Relaxed structures from a DFT study of In on Ru's site at the basal ⟨a⟩ edge dislocation in Ru (P63/mmc)

They can include metastable forms and reference structures, such as a clean host or a free molecule. Learned potentials proposed many of the starting structures, and made any amorphous part.

The defect in the dipole's cell (InRu743), relaxed in PBEsol with the first 502 atoms held:
744
Lattice="41.8698 0 0 0.0729 25.5336 2.3305 0 0 9.3219" pbc="T T T"
Ru 9.901 5.577 0.554
Ru 4.471 1.298 0.74
Ru 15.733 1.311 0.733
Ru 7.262 1.406 0.698
Ru 10.095 1.443 0.69
Ru 12.938 1.419 0.696
Ru 4.173 5.471 0.749
Ru 16.022 5.474 0.738
Ru 7.103 5.578 0.681
Ru 13.245 5.621 0.669
Ru 40.768 1.008 0.784
Ru 1.676 1.15 0.764
Ru 18.534 1.159 0.763
Ru 32.416 4.92 0.789
Ru 26.981 4.971 0.786
Ru 35.134 4.976 0.785
Ru 24.264 5.072 0.781
Ru 37.849 5.077 0.781
Ru 21.541 5.201 0.775
Ru 40.57 5.202 0.775
Ru 1.43 5.335 0.768
Ru 18.815 5.339 0.767
Ru 8.628 3.496 1.405
Ru 11.547 3.532 1.365
Ru 0.19 3.17 1.537
Ru 20.036 3.173 1.536
Ru 2.963 3.311 1.514
Ru 17.249 3.324 1.504
Ru 5.788 3.47 1.456
Ru 14.428 3.473 1.461
Ru 31.063 7.032 1.546
Ru 25.691 7.139 1.548
Ru 28.376 7.061 1.546
Ru 33.751 7.065 1.547
Ru 36.436 7.144 1.549
Ru 36.339 11.405 1.531
Ru 38.963 11.541 1.546
Ru 36.548 2.911 1.566
Ru 22.799 3.031 1.552
Ru 39.3 3.033 1.553
Ru 23.013 7.254 1.551
Ru 39.115 7.257 1.551
Ru 20.35 7.39 1.56
Ru 41.782 7.389 1.557
Ru 2.553 7.53 1.575
Ru 17.712 7.539 1.58
Ru 5.15 7.698 1.622
Ru 15.136 7.723 1.636
Ru 20.576 11.691 1.563
Ru 41.578 11.687 1.561
Ru 2.316 11.837 1.58
Ru 17.971 11.848 1.583
Ru 4.92 11.984 1.602
Ru 15.368 11.998 1.605
Ru 7.533 12.089 1.621
Ru 10.146 12.115 1.636
Ru 12.755 12.094 1.623
Ru 41.43 16 1.55
Ru 2.19 16.139 1.56
Ru 18.112 16.15 1.561
Ru 4.835 16.262 1.568
Ru 7.493 16.35 1.574
Ru 15.468 16.273 1.569
Ru 10.153 16.38 1.577
Ru 12.812 16.356 1.575
Ru 7.663 7.888 1.708
Ru 12.62 7.874 1.74
Ru 10.159 7.818 1.769
Ru 11.422 5.6 2.842
Ru 8.68 5.588 2.918
Ru 8.665 1.425 3.028
Ru 11.523 1.447 3.008
Ru 14.332 1.374 3.049
Ru 5.598 5.536 3.048
Ru 39.378 0.937 3.123
Ru 0.287 1.079 3.105
Ru 19.927 1.083 3.104
Ru 3.072 1.224 3.084
Ru 17.135 1.235 3.081
Ru 5.876 1.366 3.051
Ru 28.34 4.937 3.118
Ru 31.057 4.91 3.119
Ru 33.775 4.941 3.117
Ru 25.622 5.018 3.114
Ru 36.492 5.023 3.114
Ru 22.904 5.135 3.109
Ru 39.209 5.138 3.109
Ru 0.062 5.268 3.103
Ru 20.179 5.269 3.102
Ru 2.804 5.402 3.094
Ru 17.424 5.408 3.087
Ru 14.637 5.551 3.055
Ru 28.409 9.181 3.082
Ru 31.069 9.156 3.08
Ru 33.728 9.185 3.083
Ru 25.753 9.265 3.088
Ru 36.386 9.271 3.089
Ru 23.11 9.389 3.096
Ru 39.031 9.393 3.096
Ru 20.483 9.535 3.108
Ru 41.662 9.532 3.106
Ru 2.405 9.682 3.123
Ru 17.877 9.694 3.126
Ru 38.906 13.695 3.076
Ru 20.646 13.848 3.094
Ru 41.514 13.845 3.095
Ru 2.259 13.991 3.11
Ru 18.035 14.002 3.112
Ru 4.883 14.128 3.126
Ru 15.413 14.139 3.127
Ru 7.516 14.218 3.138
Ru 12.781 14.225 3.141
Ru 10.149 14.255 3.145
Ru 41.309 18.143 3.099
Ru 2.106 18.274 3.105
Ru 18.208 18.285 3.106
Ru 4.784 18.389 3.108
Ru 15.529 18.399 3.109
Ru 7.47 18.469 3.11
Ru 10.157 18.503 3.111
Ru 12.845 18.476 3.11
Ru 41.029 22.362 3.119
Ru 1.918 22.499 3.104
Ru 18.419 22.509 3.104
Ru 4.67 22.621 3.091
Ru 15.664 22.633 3.09
Ru 7.418 22.709 3.08
Ru 10.166 22.745 3.076
Ru 12.916 22.717 3.08
Ru 4.992 9.849 3.151
Ru 15.295 9.866 3.158
Ru 7.577 9.971 3.202
Ru 10.145 9.992 3.228
Ru 12.716 9.982 3.209
Ru 10.095 3.496 3.707
Ru 12.965 3.523 3.729
Ru 4.374 3.387 3.818
Ru 15.847 3.402 3.819
Ru 7.219 3.535 3.766
Ru 6.004 24.78 3.836
Ru 14.339 24.794 3.835
Ru 8.776 24.852 3.818
Ru 11.563 24.857 3.816
Ru 37.924 2.969 3.89
Ru 21.42 3.101 3.875
Ru 40.679 3.101 3.876
Ru 1.574 3.241 3.858
Ru 18.645 3.248 3.851
Ru 29.719 7.038 3.877
Ru 32.407 7.041 3.877
Ru 27.032 7.095 3.877
Ru 35.094 7.098 3.878
Ru 24.351 7.192 3.88
Ru 37.776 7.198 3.88
Ru 21.679 7.32 3.885
Ru 40.451 7.322 3.884
Ru 1.236 7.458 3.894
Ru 19.028 7.463 3.896
Ru 3.858 7.61 3.922
Ru 16.419 7.627 3.931
Ru 37.652 11.47 3.869
Ru 21.881 11.614 3.884
Ru 40.271 11.614 3.884
Ru 1.012 11.762 3.901
Ru 19.273 11.769 3.903
Ru 3.618 11.914 3.922
Ru 16.671 11.926 3.925
Ru 6.225 12.043 3.942
Ru 14.065 12.057 3.946
Ru 40.121 15.926 3.873
Ru 0.873 16.07 3.886
Ru 19.427 16.079 3.886
Ru 3.511 16.205 3.895
Ru 16.792 16.215 3.895
Ru 6.163 16.311 3.901
Ru 14.141 16.321 3.902
Ru 8.823 16.374 3.906
Ru 11.482 16.376 3.906
Ru 0.649 20.329 3.881
Ru 3.369 20.455 3.876
Ru 16.955 20.466 3.876
Ru 6.086 20.557 3.871
Ru 8.803 20.618 3.868
Ru 11.521 20.618 3.868
Ru 14.239 20.567 3.871
Ru 39.541 24.381 3.892
Ru 0.451 24.524 3.873
Ru 19.899 24.53 3.872
Ru 3.228 24.663 3.855
Ru 17.116 24.674 3.852
Ru 6.408 7.809 3.983
Ru 13.884 7.835 4.021
Ru 8.841 12.116 3.961
Ru 11.449 12.112 3.962
Ru 8.9 7.882 4.086
Ru 11.399 7.853 4.086
Ru 10.269 5.571 5.209
Ru 13.051 5.58 5.301
Ru 40.768 1.008 5.445
Ru 1.677 1.151 5.426
Ru 18.533 1.158 5.423
Ru 4.471 1.296 5.399
Ru 15.732 1.314 5.398
Ru 7.263 1.408 5.362
Ru 10.099 1.441 5.35
Ru 12.938 1.415 5.354
Ru 32.417 4.917 5.449
Ru 26.981 4.971 5.446
Ru 35.133 4.976 5.447
Ru 24.264 5.072 5.442
Ru 37.85 5.078 5.442
Ru 21.542 5.2 5.436
Ru 40.57 5.203 5.437
Ru 1.424 5.335 5.429
Ru 18.805 5.34 5.428
Ru 4.2 5.466 5.408
Ru 16.055 5.485 5.403
Ru 6.974 5.611 5.356
Ru 27.08 9.217 5.416
Ru 29.738 9.161 5.411
Ru 32.398 9.161 5.412
Ru 35.058 9.222 5.416
Ru 24.429 9.324 5.422
Ru 37.711 9.328 5.423
Ru 21.794 9.461 5.431
Ru 40.349 9.462 5.431
Ru 1.101 9.605 5.444
Ru 19.177 9.613 5.447
Ru 40.21 13.77 5.416
Ru 0.951 13.918 5.433
Ru 19.341 13.926 5.434
Ru 3.57 14.062 5.449
Ru 0.77 18.21 5.434
Ru 3.444 18.335 5.437
Ru 16.87 18.346 5.438
Ru 6.126 18.435 5.439
Ru 14.188 18.442 5.44
Ru 8.813 18.493 5.441
Ru 11.502 18.498 5.441
Ru 0.54 22.431 5.442
Ru 3.295 22.563 5.428
Ru 17.041 22.574 5.428
Ru 6.044 22.671 5.416
Ru 8.793 22.734 5.408
Ru 11.54 22.739 5.406
Ru 14.29 22.681 5.415
Ru 3.703 9.761 5.466
Ru 16.585 9.782 5.469
Ru 6.28 9.925 5.505
Ru 14.003 9.938 5.516
Ru 16.725 14.076 5.45
Ru 6.198 14.183 5.463
Ru 8.833 14.246 5.474
Ru 14.098 14.19 5.466
Ru 11.465 14.251 5.474
Ru 8.864 9.995 5.552
Ru 11.425 9.997 5.553
Ru 8.654 3.524 6.037
Ru 5.778 3.46 6.131
Ru 11.563 3.492 6.06
Ru 14.411 3.491 6.104
Ru 10.173 24.868 6.145
Ru 36.549 2.911 6.227
Ru 22.8 3.03 6.213
Ru 39.301 3.033 6.214
Ru 0.189 3.17 6.199
Ru 20.034 3.174 6.195
Ru 2.968 3.313 6.171
Ru 17.253 3.323 6.17
Ru 31.063 7.032 6.207
Ru 25.691 7.139 6.209
Ru 28.375 7.061 6.207
Ru 33.75 7.065 6.208
Ru 36.436 7.144 6.209
Ru 23.013 7.254 6.212
Ru 39.115 7.258 6.212
Ru 20.35 7.39 6.219
Ru 41.782 7.389 6.219
Ru 2.556 7.528 6.234
Ru 17.717 7.541 6.242
Ru 36.338 11.404 6.192
Ru 38.963 11.541 6.207
Ru 20.576 11.691 6.224
Ru 41.578 11.687 6.222
Ru 2.316 11.837 6.241
Ru 17.971 11.849 6.244
Ru 41.43 15.999 6.211
Ru 2.19 16.139 6.221
Ru 18.112 16.15 6.222
Ru 4.835 16.262 6.229
Ru 7.493 16.349 6.235
Ru 15.468 16.273 6.23
Ru 10.152 16.38 6.238
Ru 12.812 16.356 6.235
Ru 41.158 20.264 6.215
Ru 2.01 20.394 6.209
Ru 18.316 20.404 6.209
Ru 4.727 20.509 6.204
Ru 15.597 20.52 6.204
Ru 7.445 20.594 6.2
Ru 10.162 20.626 6.198
Ru 12.879 20.6 6.2
Ru 40.931 24.453 6.213
Ru 1.84 24.595 6.194
Ru 18.507 24.604 6.193
Ru 4.617 24.726 6.174
Ru 15.727 24.736 6.174
Ru 7.388 24.823 6.159
Ru 12.949 24.831 6.153
Ru 5.148 7.696 6.282
Ru 15.139 7.734 6.302
Ru 4.92 11.984 6.263
Ru 15.369 11.998 6.266
Ru 7.533 12.088 6.28
Ru 10.145 12.115 6.297
Ru 12.755 12.094 6.286
Ru 10.139 7.82 6.431
Ru 7.669 7.877 6.381
Ru 12.633 7.89 6.387
Ru 8.727 5.606 7.514
Ru 11.46 5.591 7.553
Ru 3.073 1.223 7.745
Ru 17.135 1.237 7.741
Ru 5.872 1.363 7.715
Ru 8.673 1.441 7.674
Ru 11.529 1.432 7.689
Ru 14.325 1.382 7.705
Ru 5.578 5.539 7.727
Ru 14.614 5.551 7.693
Ru 28.409 9.181 7.743
Ru 31.068 9.156 7.74
Ru 33.728 9.184 7.744
Ru 25.753 9.266 7.749
Ru 38.906 13.695 7.737
Ru 7.418 22.709 7.742
Ru 10.167 22.744 7.737
Ru 12.915 22.716 7.74
Ru 39.378 0.937 7.785
Ru 0.286 1.079 7.766
Ru 19.926 1.083 7.765
Ru 28.34 4.937 7.779
Ru 31.057 4.91 7.78
Ru 33.775 4.941 7.779
Ru 25.622 5.018 7.775
Ru 36.492 5.023 7.775
Ru 22.904 5.135 7.77
Ru 39.209 5.138 7.77
Ru 0.06 5.268 7.764
Ru 20.178 5.269 7.763
Ru 2.807 5.401 7.752
Ru 17.427 5.41 7.752
Ru 36.386 9.271 7.75
Ru 23.109 9.389 7.757
Ru 39.031 9.393 7.757
Ru 20.483 9.535 7.768
Ru 41.662 9.532 7.768
Ru 2.405 9.682 7.783
Ru 17.878 9.694 7.788
Ru 4.992 9.846 7.812
Ru 15.296 9.871 7.82
Ru 20.646 13.849 7.755
Ru 41.515 13.844 7.756
Ru 2.259 13.991 7.771
Ru 18.035 14.002 7.772
Ru 4.883 14.127 7.786
Ru 15.413 14.14 7.789
Ru 7.516 14.219 7.8
Ru 12.781 14.225 7.801
Ru 10.149 14.255 7.806
Ru 41.309 18.143 7.761
Ru 2.105 18.275 7.767
Ru 18.207 18.285 7.767
Ru 4.785 18.389 7.769
Ru 15.53 18.399 7.77
Ru 7.469 18.47 7.771
Ru 10.158 18.503 7.772
Ru 12.845 18.476 7.771
Ru 41.028 22.362 7.781
Ru 1.919 22.499 7.765
Ru 18.419 22.508 7.765
Ru 4.671 22.622 7.751
Ru 15.664 22.633 7.752
Ru 7.572 9.978 7.861
Ru 10.147 9.992 7.889
Ru 12.711 9.979 7.872
Ru 7.233 3.523 8.403
Ru 10.09 3.501 8.373
Ru 12.978 3.547 8.415
Ru 21.419 3.101 8.536
Ru 40.678 3.101 8.538
Ru 1.576 3.241 8.517
Ru 18.647 3.249 8.515
Ru 4.365 3.387 8.488
Ru 15.836 3.402 8.469
Ru 29.719 7.039 8.538
Ru 32.407 7.04 8.538
Ru 27.032 7.094 8.539
Ru 35.094 7.1 8.539
Ru 24.351 7.193 8.541
Ru 37.776 7.197 8.541
Ru 21.679 7.32 8.545
Ru 40.451 7.322 8.545
Ru 37.652 11.469 8.53
Ru 21.881 11.613 8.545
Ru 40.271 11.614 8.545
Ru 40.12 15.926 8.534
Ru 0.873 16.071 8.547
Ru 19.428 16.078 8.547
Ru 0.649 20.33 8.542
Ru 3.37 20.455 8.537
Ru 16.956 20.466 8.537
Ru 6.086 20.557 8.532
Ru 8.803 20.615 8.529
Ru 11.521 20.622 8.529
Ru 14.238 20.566 8.532
Ru 0.45 24.524 8.534
Ru 19.899 24.531 8.533
Ru 3.229 24.663 8.515
Ru 17.116 24.675 8.513
Ru 6.003 24.781 8.498
Ru 8.778 24.85 8.479
Ru 14.338 24.793 8.495
Ru 11.565 24.858 8.479
Ru 37.923 2.969 8.551
Ru 1.237 7.458 8.554
Ru 19.03 7.463 8.559
Ru 3.858 7.607 8.583
Ru 16.42 7.631 8.595
Ru 1.012 11.762 8.562
Ru 19.273 11.769 8.564
Ru 3.618 11.912 8.583
Ru 16.671 11.928 8.587
Ru 6.224 12.047 8.604
Ru 8.841 12.112 8.62
Ru 11.449 12.118 8.625
Ru 14.064 12.053 8.607
Ru 3.511 16.204 8.556
Ru 16.792 16.216 8.557
Ru 6.163 16.312 8.562
Ru 14.141 16.32 8.564
Ru 8.823 16.373 8.567
Ru 11.483 16.377 8.567
Ru 39.541 24.382 8.554
Ru 6.411 7.811 8.66
Ru 13.888 7.837 8.66
Ru 8.905 7.877 8.739
Ru 11.405 7.865 8.753
Ru 27.08 9.218 10.076
Ru 29.738 9.159 10.072
Ru 32.398 9.162 10.073
Ru 35.058 9.221 10.077
Ru 24.429 9.323 10.083
Ru 37.71 9.328 10.084
Ru 21.794 9.461 10.093
Ru 40.349 9.461 10.092
Ru 1.102 9.605 10.105
Ru 19.177 9.613 10.107
Ru 3.701 9.763 10.126
Ru 16.581 9.779 10.133
Ru 40.21 13.77 10.077
Ru 0.951 13.918 10.094
Ru 19.341 13.926 10.095
Ru 3.57 14.063 10.11
Ru 16.725 14.075 10.112
Ru 6.198 14.181 10.124
Ru 8.833 14.248 10.134
Ru 11.465 14.249 10.136
Ru 14.098 14.192 10.126
Ru 0.77 18.21 10.094
Ru 3.444 18.335 10.098
Ru 16.87 18.346 10.099
Ru 6.126 18.434 10.101
Ru 14.188 18.444 10.101
Ru 8.813 18.495 10.102
Ru 11.502 18.497 10.102
Ru 0.54 22.431 10.102
Ru 3.295 22.563 10.089
Ru 17.041 22.575 10.089
Ru 6.044 22.671 10.077
Ru 8.793 22.735 10.068
Ru 11.541 22.739 10.069
Ru 14.289 22.68 10.076
Ru 6.283 9.923 10.167
Ru 14.004 9.938 10.177
Ru 8.863 10.001 10.21
Ru 11.424 9.991 10.218
Ru 4.617 24.724 10.837
Ru 15.725 24.739 10.833
Ru 7.392 24.823 10.816
Ru 12.953 24.833 10.817
Ru 10.167 24.869 10.807
Ru 41.159 20.264 10.876
Ru 2.01 20.394 10.87
Ru 18.316 20.404 10.87
Ru 4.728 20.509 10.865
Ru 15.597 20.52 10.865
Ru 7.445 20.593 10.861
Ru 10.162 20.626 10.859
Ru 12.88 20.6 10.861
Ru 40.932 24.453 10.874
Ru 1.84 24.595 10.855
Ru 18.506 24.604 10.854
Ru 26.892 0.726 0.813
Ru 29.663 0.651 0.818
Ru 32.449 0.675 0.822
Ru 35.223 0.761 0.812
Ru 24.104 0.864 0.798
Ru 37.998 0.878 0.798
Ru 21.318 1.011 0.782
Ru 29.698 4.914 0.784
Ru 28.435 11.303 1.522
Ru 31.071 11.272 1.518
Ru 33.708 11.309 1.525
Ru 25.804 11.392 1.533
Ru 23.184 11.536 1.548
Ru 28.486 15.531 1.475
Ru 31.068 15.503 1.464
Ru 33.64 15.562 1.491
Ru 25.914 15.663 1.509
Ru 36.215 15.706 1.522
Ru 23.335 15.843 1.538
Ru 38.811 15.853 1.539
Ru 28.31 2.81 1.57
Ru 31.051 2.784 1.572
Ru 33.799 2.826 1.569
Ru 25.561 2.899 1.562
Ru 20.733 16.003 1.552
Ru 28.456 13.424 3.048
Ru 31.071 13.394 3.041
Ru 28.559 17.6 2.989
Ru 31.036 17.599 2.955
Ru 33.53 17.672 3.013
Ru 26.058 17.811 3.034
Ru 28.282 0.68 3.148
Ru 33.837 0.716 3.145
Ru 25.499 0.793 3.135
Ru 36.611 0.818 3.135
Ru 22.712 0.938 3.12
Ru 33.688 13.445 3.051
Ru 25.844 13.533 3.058
Ru 36.297 13.556 3.063
Ru 23.246 13.689 3.078
Ru 36.056 17.857 3.063
Ru 23.49 17.998 3.084
Ru 38.664 18.003 3.089
Ru 20.864 18.149 3.098
Ru 23.95 22.222 3.137
Ru 38.276 22.227 3.133
Ru 21.177 22.369 3.117
Ru 31.054 0.653 3.154
Ru 32.65 21.992 3.196
Ru 26.788 22.055 3.176
Ru 35.492 22.098 3.17
Ru 29.708 22.006 3.28
Ru 29.782 15.502 3.802
Ru 32.348 15.523 3.801
Ru 27.2 15.584 3.821
Ru 34.93 15.624 3.843
Ru 26.936 2.848 3.895
Ru 29.681 2.786 3.903
Ru 32.425 2.798 3.901
Ru 35.176 2.868 3.896
Ru 24.182 2.963 3.886
Ru 27.118 11.339 3.858
Ru 29.753 11.275 3.852
Ru 32.39 11.285 3.852
Ru 35.024 11.354 3.86
Ru 24.493 11.46 3.87
Ru 24.627 15.756 3.86
Ru 37.513 15.78 3.862
Ru 22.037 15.925 3.875
Ru 25.146 20.062 3.905
Ru 37.079 20.069 3.902
Ru 22.39 20.201 3.888
Ru 39.805 20.195 3.89
Ru 19.672 20.339 3.882
Ru 28.3 24.089 3.947
Ru 31.153 24.079 3.935
Ru 33.972 24.127 3.928
Ru 25.488 24.221 3.904
Ru 36.772 24.254 3.907
Ru 22.681 24.384 3.887
Ru 27.883 19.868 4.011
Ru 34.265 19.964 3.961
Ru 31.507 19.866 4.091
Ru 32.283 17.604 5.298
Ru 27.308 17.678 5.334
Ru 29.782 17.68 5.263
Ru 21.318 1.011 5.443
Ru 29.699 4.912 5.448
Ru 29.764 13.406 5.373
Ru 32.38 13.412 5.377
Ru 27.148 13.47 5.384
Ru 34.994 13.493 5.388
Ru 24.544 13.606 5.399
Ru 37.6 13.625 5.402
Ru 21.945 13.769 5.417
Ru 34.78 17.759 5.366
Ru 24.785 17.911 5.396
Ru 37.356 17.933 5.409
Ru 22.18 18.077 5.423
Ru 39.983 18.071 5.428
Ru 19.537 18.218 5.434
Ru 19.794 22.44 5.441
Ru 26.888 0.732 5.466
Ru 29.667 0.657 5.482
Ru 32.446 0.681 5.48
Ru 35.226 0.768 5.468
Ru 24.103 0.866 5.457
Ru 37.999 0.878 5.459
Ru 31.195 21.993 5.542
Ru 34.073 22.036 5.527
Ru 25.353 22.144 5.48
Ru 36.888 22.163 5.475
Ru 22.564 22.294 5.457
Ru 39.658 22.294 5.456
Ru 28.269 21.935 5.55
Ru 28.493 15.539 6.132
Ru 31.061 15.512 6.125
Ru 28.308 2.81 6.232
Ru 31.053 2.784 6.235
Ru 33.8 2.828 6.23
Ru 25.56 2.903 6.222
Ru 28.436 11.303 6.184
Ru 31.071 11.272 6.18
Ru 33.707 11.313 6.186
Ru 25.804 11.395 6.195
Ru 23.184 11.535 6.208
Ru 33.64 15.557 6.159
Ru 25.91 15.66 6.178
Ru 36.22 15.701 6.184
Ru 23.335 15.843 6.198
Ru 38.811 15.854 6.201
Ru 20.733 16.004 6.213
Ru 35.712 20.004 6.246
Ru 23.77 20.132 6.224
Ru 38.436 20.133 6.225
Ru 21.029 20.272 6.215
Ru 26.903 24.139 6.244
Ru 35.377 24.192 6.245
Ru 24.078 24.307 6.226
Ru 38.16 24.32 6.229
Ru 21.29 24.458 6.209
Ru 26.523 19.981 6.259
Ru 32.703 19.963 6.34
Ru 29.721 24.05 6.286
Ru 32.568 24.096 6.263
Ru 29.978 19.902 6.443
Ru 28.581 17.644 7.599
Ru 31.016 17.641 7.607
Ru 28.454 13.429 7.707
Ru 31.073 13.403 7.703
Ru 33.688 13.441 7.714
Ru 25.846 13.535 7.723
Ru 36.297 13.559 7.725
Ru 23.246 13.689 7.738
Ru 33.523 17.674 7.654
Ru 26.062 17.815 7.701
Ru 36.053 17.864 7.727
Ru 23.494 18 7.744
Ru 28.28 0.681 7.807
Ru 31.054 0.652 7.814
Ru 33.841 0.722 7.808
Ru 25.493 0.8 7.795
Ru 36.612 0.819 7.797
Ru 22.711 0.939 7.781
Ru 38.662 18.002 7.752
Ru 20.864 18.149 7.76
Ru 26.766 22.062 7.829
Ru 35.494 22.097 7.821
Ru 23.956 22.222 7.801
Ru 38.276 22.229 7.795
Ru 21.175 22.369 7.777
Ru 29.709 21.944 7.942
Ru 32.663 22.037 7.878
Ru 29.778 15.51 8.44
Ru 24.181 2.964 8.548
Ru 27.119 11.338 8.519
Ru 29.753 11.281 8.51
Ru 32.389 11.282 8.513
Ru 35.024 11.356 8.521
Ru 24.493 11.461 8.531
Ru 32.352 15.522 8.472
Ru 27.202 15.594 8.485
Ru 34.927 15.633 8.504
Ru 24.629 15.759 8.52
Ru 37.512 15.779 8.525
Ru 22.038 15.926 8.537
Ru 22.389 20.202 8.548
Ru 19.673 20.339 8.543
Ru 22.681 24.384 8.548
Ru 29.681 2.776 8.564
Ru 32.425 2.8 8.563
Ru 26.936 2.851 8.558
Ru 35.177 2.868 8.559
Ru 27.9 19.881 8.573
Ru 34.275 19.966 8.594
Ru 25.147 20.06 8.572
Ru 37.078 20.072 8.567
Ru 39.804 20.194 8.55
Ru 28.298 24.105 8.581
Ru 31.144 24.069 8.596
Ru 25.482 24.234 8.565
Ru 33.986 24.153 8.586
Ru 36.771 24.256 8.566
Ru 31.497 19.897 8.676
Ru 29.794 17.568 9.898
Ru 29.764 13.399 10.034
Ru 32.38 13.414 10.039
Ru 27.148 13.473 10.044
Ru 34.994 13.493 10.049
Ru 27.325 17.71 10.01
Ru 32.251 17.657 9.959
Ru 34.776 17.775 10.025
Ru 24.544 13.606 10.059
Ru 37.599 13.626 10.063
Ru 21.946 13.768 10.077
Ru 24.784 17.908 10.053
Ru 37.351 17.937 10.072
Ru 22.181 18.077 10.084
Ru 39.982 18.071 10.088
Ru 19.537 18.218 10.094
Ru 25.365 22.151 10.145
Ru 36.896 22.162 10.14
Ru 22.554 22.295 10.117
Ru 39.658 22.295 10.115
Ru 19.795 22.44 10.102
Ru 28.151 22.035 10.166
Ru 31.277 22.018 10.212
Ru 34.082 22.057 10.173
Ru 26.486 19.97 10.92
Ru 35.677 20.022 10.905
Ru 23.771 20.134 10.882
Ru 38.451 20.131 10.887
Ru 21.028 20.27 10.876
Ru 29.72 24.03 10.933
Ru 32.588 24.111 10.93
Ru 26.88 24.168 10.914
Ru 35.38 24.196 10.909
Ru 24.077 24.308 10.885
Ru 38.163 24.319 10.89
Ru 21.288 24.459 10.871
In 29.684 19.906 11.031
Ru 32.98 19.887 10.986
